Relaxed structures from a DFT study of these cases:
- Ti (P63/mmc)
- pseudomorphic Ti on bare TiN(111), ending in Ti

They can include metastable forms and reference structures, such as a clean host or a free molecule. Learned potentials proposed many of the starting structures, and made any amorphous part.

Whole layers (N3OTi5, net moment 1.4 μB), relaxed in r2SCAN+rVV10 with the first 4 atoms held:
9
Lattice="2.5869 -1.4935 0 0 2.9871 0 0 0 30.2" pbc="T T F"
O 0 0 2
Ti 1.725 0 2.95
N 0.862 1.494 4.169
Ti 0 0 5.389
N 1.725 0 6.621
Ti 0.862 1.494 7.866
N 0 0 9.053
Ti 1.725 0 10.246
Ti 0 0 12.571

Whole layers (N3OTi5, net moment 2.2 μB), relaxed in r2SCAN+rVV10 with the first 4 atoms held:
9
Lattice="2.5869 -1.4935 0 0 2.9871 0 0 0 30.2" pbc="T T F"
O 0 0 2
Ti 1.725 0 2.95
N 0.862 1.494 4.169
Ti 0 0 5.389
N 1.725 0 6.623
Ti 0.862 1.494 7.862
N 0 0 9.079
Ti 1.725 0 10.212
Ti 1.725 0 12.789

Whole layers (N3OTi5, net moment 1.4 μB), relaxed in r2SCAN+rVV10 with the first 4 atoms held:
9
Lattice="2.5869 -1.4935 0 0 2.9871 0 0 0 30.2" pbc="T T F"
O 0 0 2
Ti 1.725 0 2.95
N 0.862 1.494 4.169
Ti 0 0 5.389
N 1.725 0 6.621
Ti 0.862 1.494 7.844
N 0 0 9.055
Ti 1.725 0 10.254
Ti 0.862 1.494 12.53

Whole layers (N3OTi5, net moment 1.2 μB), relaxed in PBEsol with the first 4 atoms held:
9
Lattice="2.5869 -1.4935 0 0 2.9871 0 0 0 30.2" pbc="T T F"
O 0 0 2
Ti 1.725 0 2.95
N 0.862 1.494 4.169
Ti 0 0 5.389
N 1.725 0 6.609
Ti 0.862 1.494 7.819
N 0 0 9.032
Ti 1.725 0 10.2
Ti 0.862 1.493 12.462

Whole layers (N3OTi5, net moment 1.2 μB), relaxed in rev-vdW-DF2 with the first 4 atoms held:
9
Lattice="2.5869 -1.4935 0 0 2.9871 0 0 0 30.2" pbc="T T F"
O 0 0 2
Ti 1.725 0 2.95
N 0.862 1.494 4.169
Ti 0 0 5.389
N 1.725 0 6.627
Ti 0.862 1.494 7.848
N 0 0 9.07
Ti 1.725 0 10.26
Ti 0.862 1.494 12.533

Whole layers (N3OTi5, net moment 1.3 μB), relaxed in RPBE with the first 4 atoms held:
9
Lattice="2.5869 -1.4935 0 0 2.9871 0 0 0 30.2" pbc="T T F"
O 0 0 2
Ti 1.725 0 2.95
N 0.862 1.494 4.169
Ti 0 0 5.389
N 1.725 0 6.656
Ti 0.862 1.494 7.899
N 0 0 9.137
Ti 1.725 0 10.343
Ti 0.862 1.493 12.667

Whole layers (N3OTi6, net moment 2.5 μB), relaxed in r2SCAN+rVV10 with the first 4 atoms held:
10
Lattice="2.5869 -1.4935 0 0 2.9871 0 0 0 30.2" pbc="T T F"
O 0 0 2
Ti 1.725 0 2.95
N 0.862 1.494 4.169
Ti 0 0 5.389
N 1.725 -0.001 6.623
Ti 0.864 1.49 7.848
N 0.001 2.986 9.059
Ti 1.724 0.001 10.238
Ti 0.87 1.479 12.604
Ti 2.154 -0.745 14.871

Whole layers (N3OTi6, net moment 1.2 μB), relaxed in r2SCAN+rVV10 with the first 4 atoms held:
10
Lattice="2.5869 -1.4935 0 0 2.9871 0 0 0 30.2" pbc="T T F"
O 0 0 2
Ti 1.725 0 2.95
N 0.862 1.494 4.169
Ti 0 0 5.389
N 1.725 0 6.62
Ti 0.862 1.494 7.868
N 0 0 9.066
Ti 1.725 0 10.208
Ti 0.001 0 12.673
Ti 1.726 -0.001 14.839

Whole layers (N3OTi6, net moment 2.4 μB), relaxed in r2SCAN+rVV10 with the first 4 atoms held:
10
Lattice="2.5869 -1.4935 0 0 2.9871 0 0 0 30.2" pbc="T T F"
O 0 0 2
Ti 1.725 0 2.95
N 0.862 1.494 4.169
Ti 0 0 5.389
N 1.725 -0.001 6.621
Ti 0.865 1.49 7.867
N 0.001 2.986 9.059
Ti 1.726 -0.002 10.221
Ti 0.016 2.96 12.631
Ti 1.309 0.722 14.883

Whole layers (N3OTi6, net moment 1.1 μB), relaxed in r2SCAN+rVV10 with the first 4 atoms held:
10
Lattice="2.5869 -1.4935 0 0 2.9871 0 0 0 30.2" pbc="T T F"
O 0 0 2
Ti 1.725 0 2.95
N 0.862 1.494 4.169
Ti 0 0 5.389
N 1.725 0 6.626
Ti 0.863 1.494 7.851
N 0 0 9.067
Ti 1.724 0 10.23
Ti 0.856 1.482 12.653
Ti 1.719 -0.009 14.825

Whole layers (N3OTi6, net moment 1.3 μB), relaxed in r2SCAN+rVV10 with the first 4 atoms held:
10
Lattice="2.5869 -1.4935 0 0 2.9871 0 0 0 30.2" pbc="T T F"
O 0 0 2
Ti 1.725 0 2.95
N 0.862 1.494 4.169
Ti 0 0 5.389
N 1.724 0 6.625
Ti 0.862 1.494 7.853
N 0 0 9.066
Ti 1.724 0.001 10.23
Ti 0.863 1.492 12.656
Ti 0.001 2.986 14.845

Whole layers (N3OTi6, net moment 1.5 μB), relaxed in r2SCAN+rVV10 with the first 4 atoms held:
10
Lattice="2.5869 -1.4935 0 0 2.9871 0 0 0 30.2" pbc="T T F"
O 0 0 2
Ti 1.725 0 2.95
N 0.862 1.494 4.169
Ti 0 0 5.389
N 1.725 0 6.621
Ti 0.862 1.494 7.87
N 0 0 9.066
Ti 1.725 0 10.214
Ti 0.001 2.985 12.678
Ti 0.864 1.491 14.861

Whole layers (N3OTi6), relaxed in PBEsol with the first 4 atoms held:
10
Lattice="2.5869 -1.4935 0 0 2.9871 0 0 0 30.2" pbc="T T F"
O 0 0 2
Ti 1.725 0 2.95
N 0.862 1.494 4.169
Ti 0 0 5.389
N 1.725 0 6.615
Ti 0.862 1.494 7.836
N 0 0 9.049
Ti 1.725 0 10.184
Ti 0.862 1.493 12.578
Ti 1.725 0 14.656

Whole layers (N3OTi6), relaxed in rev-vdW-DF2 with the first 4 atoms held:
10
Lattice="2.5869 -1.4935 0 0 2.9871 0 0 0 30.2" pbc="T T F"
O 0 0 2
Ti 1.725 0 2.95
N 0.862 1.494 4.169
Ti 0 0 5.389
N 1.725 0 6.633
Ti 0.862 1.494 7.865
N 0 0 9.087
Ti 1.725 0 10.244
Ti 0.863 1.493 12.645
Ti 1.725 0 14.747

Whole layers (N3OTi6, net moment 0.8 μB), relaxed in RPBE with the first 4 atoms held:
10
Lattice="2.5869 -1.4935 0 0 2.9871 0 0 0 30.2" pbc="T T F"
O 0 0 2
Ti 1.725 0 2.95
N 0.862 1.494 4.169
Ti 0 0 5.389
N 1.725 0 6.662
Ti 0.862 1.494 7.91
N 0 0 9.152
Ti 1.725 0 10.325
Ti 0.862 1.493 12.797
Ti 1.725 0 14.989

Whole layers (N3OTi7, net moment 1.5 μB), relaxed in r2SCAN+rVV10 with the first 4 atoms held:
11
Lattice="2.5869 -1.4935 0 0 2.9871 0 0 0 30.2" pbc="T T F"
O 0 0 2
Ti 1.725 0 2.95
N 0.862 1.494 4.169
Ti 0 0 5.389
N 1.725 0 6.624
Ti 0.862 1.494 7.852
N 0 0 9.061
Ti 1.725 0 10.238
Ti 0.862 1.494 12.602
Ti 1.725 0 14.968
Ti 0 0 17.17

Whole layers (N3OTi7, net moment 2.1 μB), relaxed in r2SCAN+rVV10 with the first 4 atoms held:
11
Lattice="2.5869 -1.4935 0 0 2.9871 0 0 0 30.2" pbc="T T F"
O 0 0 2
Ti 1.725 0 2.95
N 0.862 1.494 4.169
Ti 0 0 5.389
N 1.725 0 6.626
Ti 0.863 1.493 7.85
N 0 2.986 9.061
Ti 1.725 0 10.24
Ti 0.852 1.512 12.602
Ti 1.716 0.015 14.877
Ti 0.498 2.125 17.143

Whole layers (N3OTi7, net moment 1.8 μB), relaxed in r2SCAN+rVV10 with the first 4 atoms held:
11
Lattice="2.5869 -1.4935 0 0 2.9871 0 0 0 30.2" pbc="T T F"
O 0 0 2
Ti 1.725 0 2.95
N 0.862 1.494 4.169
Ti 0 0 5.389
N 1.725 0 6.622
Ti 0.863 1.494 7.852
N 0.001 0 9.063
Ti 1.725 0 10.235
Ti 0.865 1.494 12.613
Ti 0.006 0 15.016
Ti 1.731 0.002 17.224

Whole layers (N3OTi7, net moment 1.5 μB), relaxed in r2SCAN+rVV10 with the first 4 atoms held:
11
Lattice="2.5869 -1.4935 0 0 2.9871 0 0 0 30.2" pbc="T T F"
O 0 0 2
Ti 1.725 0 2.95
N 0.862 1.494 4.169
Ti 0 0 5.389
N 1.725 0 6.62
Ti 0.862 1.494 7.866
N 2.587 -1.494 9.059
Ti 1.725 0 10.22
Ti 0.001 0.002 12.623
Ti 1.727 0.003 14.974
Ti 0.865 1.497 17.182

Whole layers (N3OTi7, net moment 2.2 μB), relaxed in r2SCAN+rVV10 with the first 4 atoms held:
11
Lattice="2.5869 -1.4935 0 0 2.9871 0 0 0 30.2" pbc="T T F"
O 0 0 2
Ti 1.725 0 2.95
N 0.862 1.494 4.169
Ti 0 0 5.389
N 1.725 0 6.621
Ti 0.862 1.494 7.869
N 0 2.986 9.06
Ti 1.725 -0.001 10.221
Ti 0.023 2.949 12.623
Ti 1.744 -0.034 14.881
Ti 0.389 2.313 17.15

Whole layers (N3OTi7, net moment 1.9 μB), relaxed in r2SCAN+rVV10 with the first 4 atoms held:
11
Lattice="2.5869 -1.4935 0 0 2.9871 0 0 0 30.2" pbc="T T F"
O 0 0 2
Ti 1.725 0 2.95
N 0.862 1.494 4.169
Ti 0 0 5.389
N 1.725 0 6.62
Ti 0.862 1.494 7.868
N 0 0 9.063
Ti 1.725 0 10.22
Ti 0.004 0.002 12.64
Ti 0.866 1.497 15.028
Ti 1.728 0.003 17.244

Whole layers (N3OTi7, net moment 1.8 μB), relaxed in r2SCAN+rVV10 with the first 4 atoms held:
11
Lattice="2.5869 -1.4935 0 0 2.9871 0 0 0 30.2" pbc="T T F"
O 0 0 2
Ti 1.725 0 2.95
N 0.862 1.494 4.169
Ti 0 0 5.389
N 1.725 0 6.622
Ti 0.862 1.493 7.85
N 0 0 9.063
Ti 1.724 0 10.237
Ti 0.862 1.492 12.609
Ti 0 2.984 15.001
Ti 0.862 1.491 17.189

Whole layers (N3OTi7, net moment 1.4 μB), relaxed in r2SCAN+rVV10 with the first 4 atoms held:
11
Lattice="2.5869 -1.4935 0 0 2.9871 0 0 0 30.2" pbc="T T F"
O 0 0 2
Ti 1.725 0 2.95
N 0.862 1.494 4.169
Ti 0 0 5.389
N 1.725 0 6.623
Ti 0.862 1.494 7.846
N 0 0 9.058
Ti 1.725 0 10.24
Ti 0.862 1.493 12.586
Ti 1.725 0.003 14.931
Ti 0.862 1.494 17.106

Whole layers (N3OTi7), relaxed in r2SCAN+rVV10 with the first 4 atoms held:
11
Lattice="2.5869 -1.4935 0 0 2.9871 0 0 0 30.2" pbc="T T F"
O 0 0 2
Ti 1.725 0 2.95
N 0.862 1.494 4.169
Ti 0 0 5.389
N 1.725 -0.001 6.62
Ti 0.863 1.493 7.868
N 0.001 2.986 9.057
Ti 1.726 -0.003 10.226
Ti 0.014 2.964 12.619
Ti 1.325 0.692 15.062
Ti 2.195 -0.814 17.226

Whole layers (N3OTi7, net moment 1.4 μB), relaxed in r2SCAN+rVV10 with the first 4 atoms held:
11
Lattice="2.5869 -1.4935 0 0 2.9871 0 0 0 30.2" pbc="T T F"
O 0 0 2
Ti 1.725 0 2.95
N 0.862 1.494 4.169
Ti 0 0 5.389
N 1.725 -0.001 6.619
Ti 0.863 1.492 7.867
N 0.002 2.985 9.058
Ti 1.726 -0.002 10.221
Ti 0.014 2.971 12.615
Ti 1.741 -0.019 14.944
Ti 0.017 2.967 17.128

Whole layers (N3OTi7, net moment 1.9 μB), relaxed in r2SCAN+rVV10 with the first 4 atoms held:
11
Lattice="2.5869 -1.4935 0 0 2.9871 0 0 0 30.2" pbc="T T F"
O 0 0 2
Ti 1.725 0 2.95
N 0.862 1.494 4.169
Ti 0 0 5.389
N 1.724 0 6.621
Ti 0.862 1.494 7.869
N 0 0 9.063
Ti 1.724 0.001 10.222
Ti 0.001 2.986 12.636
Ti 0.863 1.493 15.02
Ti 0.001 2.986 17.22

Whole layers (N3OTi7), relaxed in PBEsol with the first 4 atoms held:
11
Lattice="2.5869 -1.4935 0 0 2.9871 0 0 0 30.2" pbc="T T F"
O 0 0 2
Ti 1.725 0 2.95
N 0.862 1.494 4.169
Ti 0 0 5.389
N 1.725 0 6.61
Ti 0.862 1.494 7.826
N 0 0 9.037
Ti 1.725 0 10.184
Ti 0.862 1.493 12.531
Ti 1.725 0 14.819
Ti 0.862 1.493 16.919

Whole layers (N3OTi7), relaxed in rev-vdW-DF2 with the first 4 atoms held:
11
Lattice="2.5869 -1.4935 0 0 2.9871 0 0 0 30.2" pbc="T T F"
O 0 0 2
Ti 1.725 0 2.95
N 0.862 1.494 4.169
Ti 0 0 5.389
N 1.725 0 6.628
Ti 0.862 1.494 7.855
N 0 0 9.076
Ti 1.725 0 10.245
Ti 0.862 1.493 12.601
Ti 1.725 0 14.913
Ti 0.862 1.494 17.032

Whole layers (N3OTi7, net moment 1.1 μB), relaxed in RPBE with the first 4 atoms held:
11
Lattice="2.5869 -1.4935 0 0 2.9871 0 0 0 30.2" pbc="T T F"
O 0 0 2
Ti 1.725 0 2.95
N 0.862 1.494 4.169
Ti 0 0 5.389
N 1.725 0 6.658
Ti 0.862 1.494 7.903
N 0 0 9.142
Ti 1.725 0 10.33
Ti 0.862 1.493 12.74
Ti 1.725 0 15.125
Ti 0.862 1.494 17.333
